Relaxed structures from a DFT study of the aqueous cleavage of the Si-Si bond of Si(OH)3-SiH3 (a cluster model of silicon) by water (helped by F⁻); 3 further explicit waters

They can include metastable forms and fragments. Learned potentials proposed many of the starting structures.

The reactants' complex (1 F, 14 H, 7 O and 2 Si atoms, charge -1, singlet), relaxed in B3LYP-D4 in a continuum of water:
24
pbc="F F F"
O 0.026 1.323 1.488
Si 0.624 1.661 -0.002
O 1.882 0.671 -0.39
O -0.549 1.571 -1.16
Si 1.405 3.864 0.053
O -1.363 -0.936 -1.827
F -0.863 -0.984 2.051
O -2.744 -1.559 0.388
O 0.787 -2.831 1.314
O 1.21 -1.8 -1.201
H -0.324 0.4 1.706
H 1.679 -0.254 -0.709
H -0.875 0.68 -1.45
H 0.315 4.808 0.423
H 1.937 4.279 -1.274
H 2.498 4.018 1.052
H -1.941 -1.223 -1.066
H -1.872 -1.103 -2.634
H -2.938 -2.502 0.489
H -2.037 -1.359 1.07
H 0.175 -2.117 1.654
H 1.586 -2.764 1.857
H 1.084 -2.237 -0.322
H 0.297 -1.606 -1.513

The products' complex (1 F, 14 H, 7 O and 2 Si atoms, charge -1, singlet), relaxed in B3LYP-D4 in a continuum of water:
24
pbc="F F F"
O 0.882 -0.692 0.983
Si 1.736 -0.012 -0.231
O 2.145 -1.083 -1.395
O 3.187 0.461 0.379
Si -0.019 1.839 2.889
O -1.468 -1.881 0.554
F -2.019 -1.157 -1.851
O 0.975 1.292 -0.855
O 0.165 -1.739 -3.081
O -1.676 1.294 -1.141
H -0.01 -1.106 0.817
H 1.429 -1.351 -2.036
H 3.169 1.073 1.13
H 1.328 2.095 2.325
H 0.002 0.619 3.729
H -0.401 2.996 3.741
H -1.735 -1.626 -0.378
H -2.158 -1.515 1.127
H -1.017 1.698 1.804
H -0.02 1.299 -0.935
H -0.703 -1.538 -2.619
H 0.142 -2.69 -3.266
H -2.074 1.373 -0.26
H -1.861 0.351 -1.428

An intermediate (1 F, 14 H, 7 O and 2 Si atoms, charge -1, singlet), relaxed in B3LYP-D4 in a continuum of water:
24
pbc="F F F"
O 1.169 -0.112 0.937
Si 0.309 -0.587 -0.529
O 0.747 0.859 -1.304
O -1.118 -0.622 0.381
Si 1.643 -2.516 -0.795
O -0.282 3.158 -0.028
F -2.568 0.264 -2.767
O -0.737 -1.087 -1.997
O 0.506 1.08 3.257
O -1.816 1.653 1.816
H 2.094 0.12 0.777
H 0.422 0.927 -2.214
H -1.879 -0.973 -0.102
H 3.073 -2.274 -0.445
H 1.168 -3.593 0.124
H 1.632 -3.106 -2.167
H 0.132 2.395 -0.485
H -0.867 2.731 0.637
H -1.776 -0.314 -2.441
H -0.238 -1.398 -2.766
H 0.416 0.385 3.926
H 0.756 0.603 2.419
H -1.677 0.842 1.274
H -1.108 1.564 2.492

An intermediate (1 F, 14 H, 7 O and 2 Si atoms, charge -1, singlet), relaxed in B3LYP-D4 in a continuum of water:
24
pbc="F F F"
O -1.072 -0.932 0.534
Si -1.374 -1.039 -1.084
O -0.427 -2.234 -1.653
O -1.171 0.396 -1.821
Si -0.917 2.303 2.025
O 0.772 1.927 -0.756
F 2.096 -1.609 -2.128
O -2.936 -1.431 -1.388
O 2.54 -0.062 -0.41
O 1.406 -1.259 1.685
H -1.418 -0.159 1.029
H 0.528 -2.045 -1.832
H -0.451 0.999 -1.497
H -1.983 3.355 2.312
H -0.41 2.146 3.454
H -1.881 1.102 2.07
H 1.032 2.771 -1.159
H 0.329 2.165 0.131
H 1.636 -2.198 1.753
H -3.253 -2.308 -1.124
H 2.323 -0.869 -1.331
H 2.197 -0.505 0.42
H 1.943 0.727 -0.546
H 0.492 -1.241 1.315

An intermediate (1 F, 14 H, 7 O and 2 Si atoms, charge -1, singlet), relaxed in B3LYP-D4 in a continuum of water:
24
pbc="F F F"
O -0.019 -0.681 -3.235
Si -0.188 -0.745 -1.502
O -1.86 -0.561 -1.608
O 0.466 -2.277 -1.276
Si 1.162 1.131 -1.05
O 0.748 0.742 3.385
F -1.236 1.118 1.763
O -3.052 1.542 -0.117
O -0.569 -0.904 0.442
O 1.448 -1.57 2.103
H 0.889 -0.661 -3.569
H -2.148 -0.44 -2.525
H 0.784 -2.673 -2.101
H 1.842 1.1 0.274
H 0.35 2.382 -1.091
H 2.227 1.287 -2.083
H -0.019 0.956 2.781
H 1.383 1.463 3.255
H -2.427 1.484 0.646
H -2.728 0.827 -0.703
H 0.2 -1.244 0.975
H -0.881 -0.071 0.943
H 2.313 -1.469 1.677
H 1.314 -0.733 2.617
